Relaxed structures from a DFT study of Be on Ga's site at the Ga core of the 30° Shockley partial in GaAs (F-43m)

They can include metastable forms and reference structures, such as a clean host or a free molecule. Learned potentials proposed many of the starting structures, and made any amorphous part.

The defect in the dipole's cell (As288BeGa287, charge +1), relaxed in r2SCAN:
576
Lattice="21.4436 -19.6645 0.9696 20.3312 19.6645 -0.8532 0 0 16.0337" pbc="T T T"
As 12.494 9.402 -0.355
Ga 28.73 10.211 -0.289
As 17.197 6.132 -0.181
Ga 26.463 6.938 -0.19
As 19.488 9.395 -0.165
As 26.428 9.388 -0.206
Ga 14.827 10.216 -0.238
Ga 21.806 10.206 -0.157
As 14.85 12.682 -0.219
Ga 24.115 13.476 -0.153
As 21.916 2.852 -0.06
Ga 17.264 3.681 -0.112
Ga 24.219 3.669 -0.078
As 24.156 6.121 -0.143
Ga 19.517 6.941 -0.147
As 21.804 12.662 -0.128
Ga 17.184 13.49 -0.143
As 17.243 15.948 -0.067
As 24.135 15.93 -0.083
Ga 19.576 16.78 -0.035
As 12.972 -0.459 0.145
Ga 15.218 0.412 0.059
Ga 22.035 0.401 0.057
Ga 12.989 -2.92 0.289
Ga 26.857 -2.853 0.265
As 29.29 -6.947 0.414
As 31.642 -3.605 0.432
Ga 10.73 -6.308 0.468
Ga 31.618 -6.09 0.511
As 10.758 -3.899 0.475
As 8.395 -7.017 0.592
Ga 6.1 -2.905 0.716
Ga 33.995 -2.795 0.847
As 6.136 -0.43 0.853
Ga 3.898 0.441 0.955
As 41.198 -0.419 1.076
Ga 38.906 0.422 1.129
As 34.124 -0.344 1.227
As 4.218 2.883 1.198
Ga 6.581 3.683 1.265
As 6.635 6.14 1.37
Ga 34.413 3.754 1.496
As 34.518 6.194 1.527
As 32.1 3.049 1.56
Ga 8.981 6.922 1.561
Ga 29.925 6.981 1.643
Ga 11.327 10.243 1.624
As 11.428 2.806 1.685
As 13.69 6.127 1.725
As 29.894 9.423 1.692
As 9.58 -0.624 1.764
Ga 13.745 3.67 1.802
Ga 27.703 3.679 1.835
As 27.629 6.137 1.803
Ga 16.018 6.944 1.807
As 16 9.402 1.779
As 22.962 9.389 1.844
Ga 18.326 10.212 1.835
Ga 25.273 10.201 1.806
As 25.262 12.653 1.833
As 18.437 2.857 1.918
As 25.398 2.862 1.924
Ga 20.749 3.671 1.932
As 20.682 6.124 1.867
Ga 22.995 6.936 1.859
As 18.338 12.67 1.863
Ga 20.659 13.487 1.886
Ga 23.024 16.773 1.949
As 30.04 -0.4 2.002
Ga 25.5 0.414 2.048
As 20.706 15.944 1.962
As 16.286 -0.415 2.119
As 23.212 -0.42 2.071
Ga 11.765 0.392 2.078
Ga 18.585 0.409 2.079
As 18.722 -16.784 2.192
Ga 21.038 -15.955 2.165
As 21.104 -13.501 2.246
As 21.043 -3.686 2.198
Ga 16.412 -2.868 2.22
Ga 23.353 -2.87 2.205
Ga 16.487 -12.665 2.307
Ga 23.425 -12.685 2.259
As 16.5 -10.217 2.332
As 23.448 -10.229 2.291
Ga 18.808 -9.403 2.29
Ga 25.772 -9.418 2.337
As 18.789 -6.952 2.276
As 25.765 -6.96 2.314
Ga 21.1 -6.138 2.262
As 14.119 -3.704 2.308
As 28.049 -3.682 2.303
Ga 30.361 -2.816 2.344
Ga 32.147 0.74 2.342
Ga 14.156 -6.158 2.351
Ga 28.088 -6.14 2.388
Ga 9.556 -3.013 2.406
As 30.448 -10.265 2.49
Ga 11.872 -9.439 2.462
As 11.862 -6.997 2.494
As 32.792 -6.943 2.545
Ga 7.236 -6.207 2.611
Ga 35.132 -6.151 2.745
As 7.25 -3.761 2.666
Ga 7.487 0.41 2.744
As 35.188 -3.69 2.82
Ga 37.543 -2.885 2.918
As 2.826 -0.426 2.961
Ga 0.545 0.423 3.011
As 37.774 -0.431 3.116
Ga 35.496 0.389 3.184
As 7.794 2.823 3.259
As 35.596 2.869 3.427
Ga 33.372 6.997 3.548
Ga 10.169 3.581 3.611
Ga 31.099 3.849 3.645
As 10.163 6.066 3.598
As 31.048 6.265 3.675
Ga 12.492 6.923 3.704
As 12.494 9.399 3.653
Ga 28.74 10.218 3.714
As 17.191 6.126 3.829
Ga 26.468 6.949 3.803
As 19.489 9.396 3.844
As 26.433 9.4 3.801
Ga 14.826 10.213 3.772
As 14.848 12.677 3.79
As 14.93 2.852 3.851
As 21.927 2.856 3.946
As 28.849 2.874 3.853
Ga 17.256 3.672 3.901
Ga 24.23 3.675 3.918
As 24.162 6.127 3.864
Ga 19.513 6.939 3.863
Ga 21.808 10.21 3.851
As 21.814 12.668 3.88
Ga 17.18 13.485 3.87
Ga 24.13 13.486 3.855
As 24.176 15.946 3.925
Ga 28.916 0.403 4.021
As 17.235 15.942 3.951
Ga 19.564 16.774 3.981
As 19.773 -0.415 4.079
As 26.637 -0.419 4.084
Ga 15.062 0.408 4.092
Ga 22.066 0.407 4.067
As 22.182 -16.782 4.16
Ga 17.562 -15.954 4.209
Ga 24.512 -15.953 4.177
As 17.581 -3.688 4.222
As 24.531 -3.692 4.231
Ga 19.882 -2.867 4.194
As 12.736 -0.437 4.2
As 17.637 -13.498 4.288
As 24.583 -13.499 4.266
Ga 19.949 -12.68 4.258
Ga 26.916 -12.689 4.333
As 19.965 -10.224 4.29
Ga 15.348 -9.407 4.348
Ga 22.281 -9.41 4.291
As 15.329 -6.96 4.34
As 22.266 -6.955 4.275
Ga 17.633 -6.139 4.282
Ga 24.585 -6.146 4.302
Ga 12.942 -2.886 4.301
Ga 26.844 -2.864 4.268
As 13.049 -10.235 4.434
As 26.949 -10.226 4.355
As 29.296 -6.939 4.416
As 31.657 -3.586 4.409
Ga 29.283 -9.414 4.465
Ga 10.671 -6.141 4.485
Ga 31.624 -6.074 4.507
As 10.637 -3.662 4.499
As 8.386 -6.998 4.602
Ga 6.168 -2.908 4.719
Ga 34.038 -2.85 4.827
As 6.406 -0.442 4.815
Ga 32.258 0.676 4.84
Ga 4.078 0.414 4.932
As 41.16 -0.426 5.105
As 34.378 -0.429 5.209
Ga 38.885 0.424 5.157
As 4.243 2.871 5.197
Ga 6.594 3.672 5.26
As 6.644 6.134 5.367
Ga 34.512 3.772 5.457
As 34.538 6.207 5.53
As 32.233 2.995 5.623
Ga 8.985 6.923 5.561
Ga 11.326 10.245 5.628
As 11.386 2.782 5.717
As 13.678 6.11 5.739
Ga 29.904 7.01 5.7
As 29.892 9.444 5.715
Ga 13.725 3.646 5.82
Ga 27.676 3.691 5.831
As 27.62 6.144 5.808
Ga 16.009 6.934 5.817
As 15.996 9.395 5.789
Ga 18.324 10.208 5.844
Ga 25.271 10.197 5.815
As 25.257 12.646 5.848
As 18.443 2.859 5.924
As 25.385 2.859 5.937
Ga 20.754 3.673 5.936
As 20.683 6.125 5.875
Ga 22.995 6.936 5.865
As 22.961 9.388 5.853
As 18.339 12.666 5.873
Ga 20.661 13.486 5.892
Ga 23.029 16.78 5.947
As 30.268 -0.341 5.987
As 20.711 15.944 5.967
As 16.307 -0.42 6.068
As 23.214 -0.419 6.1
Ga 18.599 0.41 6.054
Ga 25.506 0.41 6.075
As 18.714 -16.78 6.193
Ga 21.032 -15.95 6.172
As 21.046 -3.683 6.214
Ga 16.414 -2.872 6.214
Ga 23.357 -2.87 6.217
As 21.103 -13.497 6.254
Ga 16.508 -12.656 6.308
Ga 23.423 -12.676 6.268
As 16.507 -10.209 6.344
As 23.451 -10.22 6.298
Ga 18.815 -9.399 6.3
Ga 25.777 -9.409 6.346
As 18.791 -6.948 6.29
As 25.776 -6.949 6.321
Ga 14.162 -6.159 6.345
Ga 21.103 -6.136 6.274
As 14.121 -3.708 6.286
As 28.077 -3.662 6.299
Ga 30.395 -2.781 6.322
Ga 11.627 0.381 6.274
Ga 11.877 -9.438 6.435
As 11.866 -6.999 6.435
Ga 28.103 -6.126 6.39
As 30.449 -10.265 6.494
As 32.789 -6.941 6.548
Ga 7.231 -6.221 6.634
Ga 9.523 -3.011 6.624
As 7.225 -3.78 6.713
Ga 35.132 -6.167 6.76
As 35.188 -3.706 6.837
Ga 37.538 -2.887 6.936
As 2.857 -0.417 6.911
Ga 7.347 0.43 6.944
Ga 0.566 0.424 6.984
As 37.755 -0.427 7.16
Ga 35.496 0.46 7.199
As 9.515 -0.618 7.254
As 7.756 2.849 7.287
As 35.621 2.908 7.439
Ga 10.147 3.599 7.633
Ga 31.078 3.772 7.641
As 10.153 6.078 7.609
Ga 33.381 7.012 7.551
As 31.075 6.208 7.681
Ga 12.488 6.927 7.712
As 12.493 9.402 7.66
Ga 28.728 10.213 7.738
As 17.196 6.133 7.837
Ga 26.459 6.941 7.818
As 26.427 9.389 7.812
Ga 14.827 10.211 7.783
As 14.851 12.675 7.805
As 14.951 2.851 7.857
As 28.825 2.897 7.859
Ga 17.264 3.682 7.906
Ga 24.22 3.674 7.931
As 24.154 6.124 7.874
Ga 19.517 6.942 7.871
As 19.488 9.395 7.853
Ga 21.806 10.207 7.86
As 21.804 12.662 7.891
Ga 17.184 13.486 7.88
Ga 24.115 13.475 7.865
As 24.135 15.93 7.937
Ga 29.025 0.458 7.953
As 21.918 2.853 7.957
As 17.243 15.946 7.962
Ga 19.578 16.778 7.991
As 19.737 -0.413 8.095
As 26.734 -0.41 8.074
Ga 15.216 0.412 8.076
Ga 22.04 0.403 8.082
As 22.184 -16.782 8.162
Ga 24.517 -15.957 8.178
Ga 17.599 -15.944 8.224
As 17.566 -3.682 8.233
As 24.551 -3.681 8.238
Ga 19.871 -2.864 8.203
As 12.97 -0.459 8.162
As 17.646 -13.491 8.298
As 24.585 -13.501 8.266
Ga 19.957 -12.674 8.268
Ga 26.92 -12.7 8.335
As 19.973 -10.22 8.299
Ga 22.289 -9.405 8.301
As 22.277 -6.949 8.284
Ga 17.623 -6.135 8.292
Ga 24.597 -6.137 8.309
Ga 12.988 -2.92 8.306
Ga 26.872 -2.862 8.267
As 13.031 -10.209 8.442
As 26.949 -10.234 8.361
Ga 15.341 -9.404 8.356
As 15.316 -6.954 8.352
As 29.292 -6.945 8.423
As 31.635 -3.604 8.412
Ga 29.282 -9.421 8.472
Ga 10.731 -6.307 8.487
Ga 31.62 -6.093 8.516
As 10.758 -3.898 8.493
As 8.395 -7.016 8.616
Ga 6.1 -2.907 8.735
Ga 33.996 -2.892 8.828
As 6.135 -0.431 8.873
Ga 3.898 0.441 8.978
As 41.203 -0.421 9.114
As 34.284 -0.426 9.156
Ga 38.914 0.423 9.171
As 4.216 2.883 9.216
Ga 6.58 3.683 9.283
As 6.634 6.14 9.387
Ga 34.542 3.783 9.476
As 34.535 6.213 9.537
Ga 32.219 0.672 9.595
Ga 8.98 6.922 9.577
Ga 11.325 10.24 9.639
As 11.428 2.806 9.702
As 32.224 3.049 9.691
As 13.689 6.128 9.742
Ga 29.918 6.979 9.713
As 29.898 9.421 9.723
As 9.58 -0.624 9.78
Ga 13.744 3.671 9.819
As 27.623 6.144 9.82
Ga 16.017 6.944 9.826
As 15.999 9.402 9.801
Ga 25.272 10.2 9.826
As 18.438 2.858 9.935
As 25.386 2.857 9.944
Ga 20.751 3.673 9.95
Ga 27.669 3.697 9.87
As 20.681 6.124 9.885
Ga 22.994 6.937 9.878
As 22.962 9.389 9.862
Ga 18.325 10.211 9.854
As 18.338 12.669 9.885
As 25.263 12.651 9.851
Ga 20.659 13.486 9.905
As 20.707 15.942 9.985
Ga 23.025 16.773 9.969
As 16.282 -0.416 10.136
As 23.242 -0.417 10.087
As 30.141 -0.405 10.071
Ga 11.764 0.392 10.095
Ga 18.581 0.409 10.095
Ga 25.545 0.409 10.06
As 18.724 -16.781 10.215
Ga 21.043 -15.953 10.186
As 21.052 -3.681 10.215
Ga 16.412 -2.868 10.238
Ga 23.364 -2.868 10.221
As 21.106 -13.498 10.264
Ga 16.512 -12.656 10.317
Ga 23.428 -12.682 10.277
As 16.506 -10.211 10.348
As 23.452 -10.224 10.308
Ga 18.816 -9.399 10.306
As 25.774 -6.953 10.33
As 18.794 -6.948 10.292
Ga 21.106 -6.134 10.278
As 14.119 -3.705 10.325
As 28.07 -3.673 10.316
Ga 25.777 -9.414 10.354
Ga 14.157 -6.159 10.369
Ga 28.101 -6.139 10.403
Ga 9.556 -3.013 10.424
Ga 30.405 -2.861 10.368
As 30.446 -10.265 10.506
Ga 11.878 -9.442 10.484
As 11.863 -7 10.512
As 32.787 -6.945 10.56
Ga 7.237 -6.209 10.634
As 7.251 -3.763 10.685
Ga 35.127 -6.161 10.768
As 35.172 -3.693 10.848
Ga 7.49 0.411 10.761
Ga 37.527 -2.887 10.939
As 2.826 -0.426 10.987
Ga 0.543 0.423 11.043
As 37.707 -0.421 11.145
Ga 35.444 0.481 11.21
As 7.795 2.824 11.275
As 35.598 2.921 11.476
Ga 10.17 3.581 11.628
As 10.163 6.067 11.614
Ga 33.385 6.982 11.579
As 31.07 6.208 11.713
Ga 12.492 6.924 11.72
As 12.493 9.4 11.671
Ga 28.742 10.21 11.747
Ga 31.062 3.777 11.771
As 17.19 6.125 11.846
Ga 26.466 6.947 11.838
As 26.434 9.397 11.82
Ga 14.824 10.217 11.792
As 14.842 12.684 11.816
As 14.929 2.852 11.867
As 28.807 2.9 11.895
Ga 17.255 3.671 11.918
Ga 24.231 3.676 11.949
As 24.161 6.126 11.881
Ga 19.512 6.938 11.881
As 19.489 9.394 11.861
Ga 21.808 10.209 11.869
As 21.816 12.666 11.897
Ga 17.176 13.489 11.888
Ga 24.13 13.485 11.872
As 24.179 15.944 11.942
As 21.928 2.855 11.964
As 17.225 15.949 11.971
Ga 19.558 16.776 11.998
As 19.774 -0.417 12.089
As 26.69 -0.42 12.102
Ga 15.059 0.408 12.109
Ga 22.068 0.406 12.074
Ga 28.959 0.468 12.061
As 22.182 -16.782 12.182
Ga 24.513 -15.953 12.197
Ga 17.59 -15.943 12.241
As 17.581 -3.69 12.238
As 24.544 -3.685 12.249
Ga 19.883 -2.868 12.209
As 12.734 -0.438 12.217
As 17.638 -13.49 12.312
As 24.582 -13.499 12.284
Ga 19.953 -12.675 12.277
As 19.967 -10.22 12.308
Ga 22.285 -9.407 12.308
As 22.271 -6.951 12.292
Ga 17.632 -6.142 12.298
Ga 24.592 -6.142 12.319
Ga 12.941 -2.887 12.318
Ga 26.865 -2.871 12.288
Ga 26.914 -12.69 12.351
As 26.947 -10.229 12.373
Ga 15.347 -9.414 12.367
As 15.328 -6.966 12.358
As 29.29 -6.946 12.437
As 31.636 -3.617 12.449
As 13.047 -10.247 12.454
Ga 29.28 -9.421 12.484
Ga 10.671 -6.145 12.505
Ga 31.62 -6.105 12.534
As 10.637 -3.665 12.516
As 8.387 -7.004 12.623
Ga 6.169 -2.906 12.736
As 6.411 -0.441 12.832
Ga 33.991 -2.866 12.85
Ga 4.085 0.414 12.949
As 41.126 -0.422 13.124
As 34.241 -0.397 13.186
Ga 38.839 0.428 13.189
As 4.247 2.871 13.215
Ga 6.596 3.673 13.276
As 6.645 6.134 13.384
Ga 34.476 3.775 13.525
As 34.525 6.208 13.574
Ga 8.986 6.922 13.579
Ga 11.327 10.242 13.649
Ga 32.189 0.736 13.698
As 11.387 2.783 13.733
As 29.898 9.408 13.733
As 32.154 3.104 13.846
Ga 13.725 3.647 13.837
As 13.678 6.11 13.755
As 27.624 6.142 13.831
Ga 16.009 6.934 13.833
Ga 29.933 6.961 13.777
As 15.996 9.395 13.806
Ga 25.27 10.195 13.835
As 18.442 2.856 13.939
Ga 27.686 3.692 13.947
As 20.683 6.123 13.891
Ga 22.995 6.934 13.885
As 22.961 9.386 13.869
Ga 18.324 10.208 13.86
As 25.257 12.645 13.865
As 18.339 12.667 13.886
Ga 20.661 13.486 13.907
As 25.391 2.86 13.961
Ga 20.753 3.671 13.954
As 20.712 15.944 13.979
Ga 23.03 16.78 13.961
As 16.306 -0.422 14.082
As 23.21 -0.421 14.1
As 30.128 -0.401 14.107
Ga 18.598 0.408 14.066
Ga 25.499 0.412 14.085
As 18.711 -16.78 14.228
Ga 21.032 -15.951 14.195
As 21.045 -3.685 14.228
Ga 16.412 -2.874 14.23
Ga 23.356 -2.87 14.232
As 21.099 -13.497 14.274
Ga 16.498 -12.661 14.336
Ga 23.42 -12.677 14.287
As 23.448 -10.222 14.317
Ga 18.81 -9.402 14.319
As 18.789 -6.951 14.307
As 25.771 -6.953 14.341
Ga 21.101 -6.138 14.291
As 14.12 -3.712 14.303
As 28.065 -3.673 14.333
Ga 11.628 0.381 14.291
As 16.501 -10.215 14.364
Ga 25.774 -9.413 14.365
Ga 14.16 -6.165 14.363
Ga 28.098 -6.139 14.417
Ga 30.397 -2.855 14.397
As 30.449 -10.265 14.513
Ga 11.873 -9.45 14.461
As 11.865 -7.008 14.452
As 32.787 -6.944 14.576
Ga 7.23 -6.219 14.65
Ga 9.524 -3.011 14.641
As 7.226 -3.778 14.729
Ga 35.122 -6.142 14.781
As 35.159 -3.672 14.872
As 2.856 -0.417 14.921
Ga 37.516 -2.878 14.952
Ga 0.564 0.423 14.99
Ga 7.351 0.431 14.96
As 37.663 -0.414 15.175
As 9.517 -0.618 15.271
Ga 35.379 0.475 15.303
As 7.758 2.85 15.304
As 35.589 2.92 15.497
As 10.155 6.079 15.626
Ga 33.311 6.977 15.596
Ga 10.149 3.599 15.65
As 31.061 6.047 15.716
Ga 12.489 6.927 15.73
Be 31.039 3.785 15.768
As 14.951 2.85 15.874
As 28.952 2.956 15.894
As 19.733 -0.416 16.106
As 26.671 -0.403 16.094
Ga 28.923 0.523 16.054
As 22.187 -16.783 16.179
Ga 24.52 -15.957 16.193
As 17.563 -3.687 16.248
Ga 19.868 -2.867 16.218
Ga 17.573 -15.947 16.252
As 17.635 -13.494 16.323
As 24.585 -13.502 16.283
Ga 19.948 -12.678 16.288
As 19.967 -10.223 16.317
Ga 22.284 -9.408 16.319
As 22.271 -6.953 16.301
Ga 17.617 -6.141 16.309
Ga 24.59 -6.139 16.329
As 24.541 -3.683 16.256
Ga 26.92 -12.7 16.352
As 26.948 -10.236 16.379
Ga 15.326 -9.418 16.377
As 15.31 -6.964 16.369
As 13.019 -10.234 16.464
Ga 29.281 -9.422 16.491
